Relaxed point defects in GaAlAs2 (P-4m2)

Each is one defect in a periodic cell, named by the atoms that it adds and removes. Nearby atoms may have rearranged, and its site needn't be the most stable one. Unless it was free, the lattice is the bulk crystal's, which may come from another functional.

One Al vacancy (Al15As32Ga16, net moment 1.4 μB), relaxed in r2SCAN:
63
Lattice="-8.0265 -8.0265 0 8.0265 -8.0265 0 0 24.0794 11.3356" pbc="T T T"
Ga -0.003 -8.032 0.005
Ga 4.016 -8.032 0.005
Ga -0.003 -4.008 0.005
Ga 4.016 -4.008 0.005
Ga 0.017 -12.087 0.052
Ga -4.03 -7.979 0.052
Ga -4.03 -4.06 0.052
Ga 0.017 0.047 0.052
As 0.004 -10.039 1.424
As -0.014 -6.02 1.42
As 4.027 -6.02 1.42
As -4.017 -2.012 1.424
As 0.004 -2.001 1.424
As 4.01 -2.001 1.424
As -4.144 -6.02 1.52
As 0.131 2.007 1.52
Al -2.06 -6.02 2.824
Al 2.007 -6.02 2.836
Al -2.007 -2.007 2.836
Al 6.02 -2.007 2.836
Al -1.953 2.007 2.824
Al -6.02 -2.06 2.851
Al 2.007 -1.953 2.851
As 2.007 0.134 4.149
As 2.007 3.88 4.149
As -2.012 -4.016 4.249
As -2.001 0.003 4.249
As 6.014 0.003 4.249
As -2.001 4.01 4.249
As 2.007 -4 4.252
As -6.02 -0.013 4.252
Ga 0.049 0.016 5.62
Ga 3.964 0.016 5.62
Ga 0.049 3.997 5.62
Ga 3.964 3.997 5.62
Ga -4.008 -0.003 5.667
Ga -4.008 4.016 5.667
Ga 8.021 4.016 5.667
Ga -0.005 8.023 5.667
As 0.001 2.007 7.079
As -4.02 6.032 7.08
As 0.006 6.008 7.08
As 4.007 6.008 7.08
As -4.014 10.033 7.079
As 0.001 10.033 7.089
As 4.012 10.033 7.089
As 0.006 14.058 7.08
Al -2.007 6.02 8.504
Al 2.007 6.023 8.504
Al -6.02 10.033 8.495
Al -2.01 10.033 8.503
Al 2.007 10.033 8.512
Al 6.023 10.033 8.503
Al -2.007 14.046 8.504
Al 2.007 14.043 8.504
As -1.994 8.033 9.928
As 2.007 8.027 9.928
As -6.02 12.038 9.919
As -1.994 12.033 9.928
As 2.007 12.039 9.928
As 6.008 12.033 9.928
As -2.019 16.06 9.928
As 2.007 16.054 9.919
